Relaxed crystal structures

GaNb3O9 (Pmc21), relaxed in r2SCANh:
{"group": "Pmc2_1", "cell": {"a": 8.625, "b": 4.839, "c": 7.458}, "sites": [["Ga", "2a", 0, 0.0275, 0], ["Nb", "2b", 0.5, 0.0115, 0.1857], ["Nb", "4c", 0.1915, 0.4882, 0.7611], ["O", "2a", 0, 0.2439, 0.3112], ["O", "2a", 0, 0.2567, 0.668], ["O", "2b", 0.5, 0.1552, 0.9686], ["O", "4c", 0.1579, 0.3029, 0.9908], ["O", "4c", 0.3233, 0.2374, 0.654], ["O", "4c", 0.3392, 0.2557, 0.3012]]}

LuGa3Nb12O36 (Cm), relaxed in r2SCANh:
{"group": "Cm", "cell": {"a": 9.892, "b": 17.22, "c": 8.869, "beta": 122.85}, "sites": [["Lu", "2a", 0, 0, 0], ["Ga", "2a", 0.2095, 0, 0.4902], ["Ga", "2a", 0.484, 0, 0.9925], ["Ga", "2a", 0.7217, 0, 0.5312], ["Nb", "4b", 0.0832, 0.2428, 0.1946], ["Nb", "4b", 0.0929, 0.4039, 0.7596], ["Nb", "4b", 0.1133, 0.0982, 0.7586], ["Nb", "4b", 0.3203, 0.2562, 0.6919], ["Nb", "4b", 0.3598, 0.4056, 0.2697], ["Nb", "4b", 0.3714, 0.0978, 0.2575], ["O", "2a", 0.2363, 0, 0.2929], ["O", "2a", 0.2602, 0, 0.807], ["O", "2a", 0.4292, 0, 0.6613], ["O", "2a", 0.4382, 0, 0.17], ["O", "2a", 0.7345, 0, 0.7952], ["O", "2a", 0.7651, 0, 0.3424], ["O", "2a", 0.9046, 0, 0.1687], ["O", "2a", 0.9472, 0, 0.7061], ["O", "4b", 0.0358, 0.2436, 0.9718], ["O", "4b", 0.067, 0.4212, 0.4908], ["O", "4b", 0.0717, 0.0779, 0.4945], ["O", "4b", 0.1153, 0.4207, 0.9902], ["O", "4b", 0.143, 0.2508, 0.4752], ["O", "4b", 0.1578, 0.086, 0.9958], ["O", "4b", 0.2533, 0.326, 0.2935], ["O", "4b", 0.2526, 0.3369, 0.8039], ["O", "4b", 0.2545, 0.174, 0.8033], ["O", "4b", 0.2588, 0.1652, 0.3078], ["O", "4b", 0.4271, 0.3415, 0.6527], ["O", "4b", 0.4285, 0.168, 0.6609], ["O", "4b", 0.443, 0.1691, 0.1655], ["O", "4b", 0.4442, 0.3463, 0.1642]]}

Ga3Nb12AsO36 (Cm), relaxed in r2SCANh:
{"group": "Cm", "cell": {"a": 9.974, "b": 17.301, "c": 8.855, "beta": 123.1}, "sites": [["Ga", "2a", 0, 0, 0], ["Ga", "2a", 0.2438, 0, 0.5587], ["Ga", "2a", 0.515, 0, 0.0096], ["Nb", "4b", 0.1255, 0.0955, 0.7803], ["Nb", "4b", 0.1268, 0.4023, 0.7796], ["Nb", "4b", 0.1362, 0.2641, 0.3412], ["Nb", "4b", 0.3427, 0.1006, 0.2891], ["Nb", "4b", 0.3723, 0.4046, 0.2716], ["Nb", "4b", 0.4072, 0.2478, 0.8444], ["As", "2a", 0.6865, 0, 0.4622], ["O", "2a", 0.0003, 0, 0.7607], ["O", "2a", 0.2845, 0, 0.3738], ["O", "2a", 0.2957, 0, 0.8813], ["O", "2a", 0.4666, 0, 0.7444], ["O", "2a", 0.5058, 0, 0.2449], ["O", "2a", 0.7756, 0, 0.8499], ["O", "2a", 0.8071, 0, 0.3661], ["O", "2a", 0.9616, 0, 0.2064], ["O", "4b", 0.0568, 0.416, 0.5344], ["O", "4b", 0.0804, 0.2518, 0.0679], ["O", "4b", 0.1034, 0.0782, 0.5473], ["O", "4b", 0.1536, 0.0795, 0.0531], ["O", "4b", 0.1635, 0.4204, 0.0444], ["O", "4b", 0.1906, 0.2564, 0.5675], ["O", "4b", 0.2725, 0.1704, 0.3758], ["O", "4b", 0.2801, 0.3468, 0.3746], ["O", "4b", 0.3006, 0.1635, 0.8798], ["O", "4b", 0.302, 0.3396, 0.8757], ["O", "4b", 0.4573, 0.165, 0.2333], ["O", "4b", 0.4675, 0.3245, 0.242], ["O", "4b", 0.4771, 0.171, 0.7383], ["O", "4b", 0.4817, 0.3314, 0.74]]}

BiGa3Nb12O36 (Cm), relaxed in r2SCANh:
{"group": "Cm", "cell": {"a": 9.989, "b": 17.133, "c": 8.904, "beta": 122.22}, "sites": [["Bi", "2a", 0, 0, 0], ["Ga", "2a", 0.2087, 0, 0.4904], ["Ga", "2a", 0.4745, 0, 0.9836], ["Ga", "2a", 0.719, 0, 0.5383], ["Nb", "4b", 0.0793, 0.241, 0.1905], ["Nb", "4b", 0.0848, 0.4029, 0.7555], ["Nb", "4b", 0.1117, 0.0988, 0.7544], ["Nb", "4b", 0.3159, 0.2581, 0.6875], ["Nb", "4b", 0.3588, 0.4054, 0.2774], ["Nb", "4b", 0.372, 0.0987, 0.2564], ["O", "2a", 0.2364, 0, 0.2942], ["O", "2a", 0.255, 0, 0.7994], ["O", "2a", 0.4236, 0, 0.6559], ["O", "2a", 0.4327, 0, 0.1641], ["O", "2a", 0.7174, 0, 0.7721], ["O", "2a", 0.7637, 0, 0.3522], ["O", "2a", 0.8824, 0, 0.167], ["O", "2a", 0.9481, 0, 0.7042], ["O", "4b", 0.0286, 0.241, 0.9681], ["O", "4b", 0.0608, 0.4198, 0.4832], ["O", "4b", 0.0701, 0.078, 0.4928], ["O", "4b", 0.1016, 0.4202, 0.9786], ["O", "4b", 0.143, 0.2514, 0.4741], ["O", "4b", 0.1618, 0.0873, 0.9925], ["O", "4b", 0.2427, 0.3261, 0.2858], ["O", "4b", 0.2479, 0.3384, 0.7993], ["O", "4b", 0.2517, 0.1634, 0.3018], ["O", "4b", 0.2522, 0.1743, 0.7976], ["O", "4b", 0.4262, 0.1707, 0.6552], ["O", "4b", 0.4257, 0.3423, 0.6476], ["O", "4b", 0.4373, 0.1722, 0.1631], ["O", "4b", 0.4403, 0.3474, 0.1673]]}

ScGa3Nb12O36 (Cm), relaxed in r2SCANh:
{"group": "Cm", "cell": {"a": 9.824, "b": 17.269, "c": 8.844, "beta": 123.04}, "sites": [["Sc", "2a", 0, 0, 0], ["Ga", "2a", 0.2072, 0, 0.4918], ["Ga", "2a", 0.4854, 0, 0.9971], ["Ga", "2a", 0.719, 0, 0.5253], ["Nb", "4b", 0.0823, 0.2453, 0.1975], ["Nb", "4b", 0.0953, 0.4045, 0.7616], ["Nb", "4b", 0.1093, 0.0975, 0.7602], ["Nb", "4b", 0.3195, 0.2543, 0.6952], ["Nb", "4b", 0.3578, 0.4057, 0.2653], ["Nb", "4b", 0.3668, 0.0971, 0.2592], ["O", "2a", 0.2361, 0, 0.2948], ["O", "2a", 0.2594, 0, 0.8116], ["O", "2a", 0.4294, 0, 0.6646], ["O", "2a", 0.4373, 0, 0.1732], ["O", "2a", 0.7419, 0, 0.8075], ["O", "2a", 0.763, 0, 0.3381], ["O", "2a", 0.9151, 0, 0.1695], ["O", "2a", 0.9435, 0, 0.7061], ["O", "4b", 0.0373, 0.2456, 0.9748], ["O", "4b", 0.0671, 0.4217, 0.4948], ["O", "4b", 0.0697, 0.0779, 0.4964], ["O", "4b", 0.1187, 0.4211, 0.9953], ["O", "4b", 0.1398, 0.2507, 0.4771], ["O", "4b", 0.1482, 0.0835, 0.9979], ["O", "4b", 0.2511, 0.3349, 0.8066], ["O", "4b", 0.2526, 0.173, 0.8076], ["O", "4b", 0.2538, 0.328, 0.3], ["O", "4b", 0.258, 0.1665, 0.3101], ["O", "4b", 0.4251, 0.3406, 0.6567], ["O", "4b", 0.426, 0.1657, 0.6636], ["O", "4b", 0.4405, 0.1666, 0.1654], ["O", "4b", 0.4409, 0.3427, 0.1652]]}

Ga3Nb12SbO36 (Cm), relaxed in r2SCANh:
{"group": "Cm", "cell": {"a": 10.024, "b": 17.15, "c": 8.872, "beta": 122.22}, "sites": [["Ga", "2a", 0, 0, 0], ["Ga", "2a", 0.2442, 0, 0.5584], ["Ga", "2a", 0.5103, 0, 0.0543], ["Nb", "4b", 0.1064, 0.401, 0.7939], ["Nb", "4b", 0.131, 0.0967, 0.7847], ["Nb", "4b", 0.1354, 0.258, 0.3457], ["Nb", "4b", 0.3462, 0.0989, 0.2844], ["Nb", "4b", 0.3637, 0.4062, 0.2695], ["Nb", "4b", 0.3981, 0.2578, 0.8494], ["Sb", "2a", 0.6995, 0, 0.5459], ["O", "2a", 0.0054, 0, 0.7738], ["O", "2a", 0.2845, 0, 0.3759], ["O", "2a", 0.2969, 0, 0.8862], ["O", "2a", 0.463, 0, 0.7417], ["O", "2a", 0.4842, 0, 0.2525], ["O", "2a", 0.7674, 0, 0.8267], ["O", "2a", 0.8395, 0, 0.3744], ["O", "2a", 0.9522, 0, 0.1801], ["O", "4b", 0.0575, 0.4162, 0.5498], ["O", "4b", 0.0718, 0.2484, 0.0626], ["O", "4b", 0.1148, 0.0795, 0.5601], ["O", "4b", 0.1487, 0.4226, 0.0487], ["O", "4b", 0.1589, 0.081, 0.0577], ["O", "4b", 0.189, 0.2594, 0.5706], ["O", "4b", 0.2814, 0.343, 0.3673], ["O", "4b", 0.2861, 0.1733, 0.3789], ["O", "4b", 0.2902, 0.3421, 0.8918], ["O", "4b", 0.2909, 0.1704, 0.8834], ["O", "4b", 0.4643, 0.1739, 0.7398], ["O", "4b", 0.47, 0.162, 0.2396], ["O", "4b", 0.4706, 0.3378, 0.7408], ["O", "4b", 0.4833, 0.3292, 0.2551]]}

Ga3AlNb12O36 (Cm), relaxed in r2SCANh:
{"group": "Cm", "cell": {"a": 9.638, "b": 17.246, "c": 8.868, "beta": 122.81}, "sites": [["Ga", "2a", 0, 0, 0], ["Ga", "2a", 0.2203, 0, 0.4973], ["Ga", "2a", 0.4937, 0, 0.9906], ["Al", "2a", 0.7216, 0, 0.4966], ["Nb", "4b", 0.0824, 0.2486, 0.1812], ["Nb", "4b", 0.1054, 0.0956, 0.7559], ["Nb", "4b", 0.1106, 0.4045, 0.7582], ["Nb", "4b", 0.3204, 0.2484, 0.6811], ["Nb", "4b", 0.3685, 0.4046, 0.258], ["Nb", "4b", 0.3748, 0.0956, 0.2597], ["O", "2a", 0.2628, 0, 0.3083], ["O", "2a", 0.2651, 0, 0.8035], ["O", "2a", 0.438, 0, 0.1613], ["O", "2a", 0.4473, 0, 0.664], ["O", "2a", 0.7613, 0, 0.3141], ["O", "2a", 0.7686, 0, 0.809], ["O", "2a", 0.9388, 0, 0.1654], ["O", "2a", 0.9405, 0, 0.6614], ["O", "4b", 0.0461, 0.2499, 0.9639], ["O", "4b", 0.0768, 0.079, 0.4869], ["O", "4b", 0.085, 0.4229, 0.4863], ["O", "4b", 0.1302, 0.0791, 0.9866], ["O", "4b", 0.1302, 0.4211, 0.9872], ["O", "4b", 0.1393, 0.249, 0.4644], ["O", "4b", 0.256, 0.3295, 0.7967], ["O", "4b", 0.2569, 0.1686, 0.7982], ["O", "4b", 0.2622, 0.3295, 0.2974], ["O", "4b", 0.2634, 0.169, 0.2975], ["O", "4b", 0.4291, 0.1604, 0.6483], ["O", "4b", 0.4288, 0.3372, 0.6492], ["O", "4b", 0.4416, 0.3394, 0.1495], ["O", "4b", 0.4433, 0.1621, 0.1506]]}

InGa3Nb12O36 (Cm), relaxed in r2SCANh:
{"group": "Cm", "cell": {"a": 9.836, "b": 17.256, "c": 8.883, "beta": 123.02}, "sites": [["In", "2a", 0, 0, 0], ["Ga", "2a", 0.2114, 0, 0.4891], ["Ga", "2a", 0.4888, 0, 0.9943], ["Ga", "2a", 0.7227, 0, 0.5233], ["Nb", "4b", 0.0832, 0.2439, 0.1916], ["Nb", "4b", 0.0968, 0.4039, 0.7583], ["Nb", "4b", 0.1131, 0.0974, 0.757], ["Nb", "4b", 0.3212, 0.255, 0.6899], ["Nb", "4b", 0.3611, 0.4051, 0.2655], ["Nb", "4b", 0.3719, 0.0973, 0.2567], ["O", "2a", 0.2434, 0, 0.2957], ["O", "2a", 0.2639, 0, 0.8071], ["O", "2a", 0.4344, 0, 0.661], ["O", "2a", 0.4397, 0, 0.1689], ["O", "2a", 0.7448, 0, 0.7979], ["O", "2a", 0.7637, 0, 0.331], ["O", "2a", 0.9168, 0, 0.1693], ["O", "2a", 0.9477, 0, 0.6917], ["O", "4b", 0.0389, 0.2453, 0.9705], ["O", "4b", 0.0705, 0.4213, 0.4902], ["O", "4b", 0.0733, 0.0782, 0.4923], ["O", "4b", 0.1209, 0.421, 0.99], ["O", "4b", 0.1429, 0.2506, 0.4726], ["O", "4b", 0.1528, 0.0845, 0.9932], ["O", "4b", 0.2535, 0.3349, 0.8015], ["O", "4b", 0.2564, 0.1726, 0.8019], ["O", "4b", 0.2557, 0.3272, 0.2954], ["O", "4b", 0.2601, 0.1662, 0.3051], ["O", "4b", 0.4291, 0.1661, 0.6586], ["O", "4b", 0.4289, 0.3402, 0.6523], ["O", "4b", 0.442, 0.3433, 0.1603], ["O", "4b", 0.4435, 0.1671, 0.1615]]}

Ga3Nb12BO36 (Cm), relaxed in r2SCANh:
{"group": "Cm", "cell": {"a": 9.467, "b": 17.103, "c": 8.724, "beta": 119.88}, "sites": [["Ga", "2a", 0, 0, 0], ["Ga", "2a", 0.2418, 0, 0.5033], ["Ga", "2a", 0.4895, 0, 0.9458], ["Nb", "4b", 0.1047, 0.0968, 0.7165], ["Nb", "4b", 0.1404, 0.2439, 0.3117], ["Nb", "4b", 0.1427, 0.4038, 0.7244], ["Nb", "4b", 0.338, 0.0947, 0.1973], ["Nb", "4b", 0.3415, 0.4046, 0.2303], ["Nb", "4b", 0.4132, 0.2393, 0.8075], ["B", "2a", 0.7614, 0, 0.5128], ["O", "2a", 0.2631, 0, 0.8017], ["O", "2a", 0.3023, 0, 0.3273], ["O", "2a", 0.4408, 0, 0.1453], ["O", "2a", 0.4692, 0, 0.6893], ["O", "2a", 0.78, 0, 0.3537], ["O", "2a", 0.7818, 0, 0.8423], ["O", "2a", 0.9423, 0, 0.6675], ["O", "2a", 0.9596, 0, 0.1884], ["O", "4b", 0.0861, 0.2527, 0.018], ["O", "4b", 0.0955, 0.0795, 0.496], ["O", "4b", 0.1294, 0.0803, 0.9877], ["O", "4b", 0.1477, 0.4196, 0.0074], ["O", "4b", 0.1688, 0.4313, 0.5281], ["O", "4b", 0.1761, 0.2443, 0.5295], ["O", "4b", 0.274, 0.1537, 0.3312], ["O", "4b", 0.283, 0.3307, 0.3417], ["O", "4b", 0.2979, 0.1543, 0.8471], ["O", "4b", 0.3005, 0.3317, 0.8395], ["O", "4b", 0.458, 0.3342, 0.1855], ["O", "4b", 0.4667, 0.1719, 0.1997], ["O", "4b", 0.4715, 0.3228, 0.6845], ["O", "4b", 0.4733, 0.1631, 0.6792]]}
